Relaxed structures: P6222 NbSi2(10-10) on P42/nmc ZrO2(101)

3 cells of NbSi2(10-10) on 4 of ZrO2(101), with [0001] along [10-1]; the film is strained by +0.2% and −3.8% in the plane and +1.2% along its normal. The learned potential PET-MAD placed the film on the substrate, for up to three pairs of terminations. DFT then relaxed up to 6 Å on each side of the interface, with the rest of the substrate held and the rest of the film rigid, and the same atoms of each slab alone.

The strained slab of P6222 NbSi2(10-10) alone (27 Nb and 54 Si atoms), relaxed in r2SCAN+rVV10:
81
Lattice="0 6.3232 0 -14.3834 0 0 0 0 25.6" pbc="T T F"
Si -14.33 1.631 6.849
Si -9.56 1.636 6.843
Si -4.764 1.639 6.845
Si -11.291 3.499 6.886
Si -6.5 3.503 6.889
Si -1.676 3.494 6.88
Nb -10.37 5.719 7.739
Nb -5.575 5.721 7.737
Nb -0.779 5.718 7.738
Si -11.566 1.516 8.337
Si -6.767 1.516 8.343
Si -1.971 1.517 8.335
Si -13.957 3.582 8.285
Si -9.165 3.58 8.277
Si -4.38 3.583 8.287
Si -12.767 5.719 8.794
Si -7.973 5.719 8.793
Si -3.179 5.719 8.792
Nb -13.963 1.503 9.71
Nb -9.17 1.503 9.708
Nb -4.374 1.503 9.709
Nb -11.575 3.612 9.713
Nb -6.783 3.613 9.714
Nb -1.987 3.612 9.711
Si -10.371 5.719 10.473
Si -5.577 5.719 10.473
Si -0.782 5.718 10.473
Si -11.503 1.507 11.144
Si -6.709 1.507 11.144
Si -1.915 1.507 11.143
Si -14.034 3.607 11.139
Si -9.239 3.607 11.138
Si -4.444 3.608 11.139
Nb -12.768 5.718 11.766
Nb -7.973 5.719 11.766
Nb -3.179 5.718 11.765
Si -14.021 1.504 12.467
Si -9.227 1.504 12.467
Si -4.432 1.504 12.467
Si -11.514 3.61 12.466
Si -6.72 3.61 12.466
Si -1.925 3.61 12.466
Si -10.372 5.719 13.126
Si -5.578 5.719 13.126
Si -0.783 5.719 13.126
Nb -11.57 1.508 13.873
Nb -6.776 1.508 13.873
Nb -1.981 1.508 13.873
Nb -13.967 3.608 13.87
Nb -9.173 3.608 13.87
Nb -4.379 3.608 13.87
Si -12.771 5.72 14.678
Si -7.977 5.72 14.678
Si -3.182 5.72 14.678
Si -13.899 1.536 15.348
Si -9.105 1.536 15.348
Si -4.31 1.536 15.348
Si -11.627 3.586 15.342
Si -6.833 3.586 15.342
Si -2.038 3.586 15.342
Nb -10.372 5.723 15.916
Nb -5.578 5.723 15.916
Nb -0.783 5.723 15.916
Si -11.612 1.465 16.744
Si -6.817 1.465 16.744
Si -2.023 1.465 16.744
Si -13.921 3.667 16.747
Si -9.126 3.667 16.747
Si -4.332 3.667 16.747
Si -12.747 5.727 17.298
Si -7.953 5.727 17.298
Si -3.158 5.727 17.298
Nb -14.006 1.534 18.009
Nb -9.212 1.534 18.009
Nb -4.418 1.534 18.009
Nb -11.522 3.591 18.002
Nb -6.727 3.591 18.002
Nb -1.933 3.591 18.002
Si -10.187 5.628 18.7
Si -5.393 5.628 18.7
Si -0.598 5.628 18.7
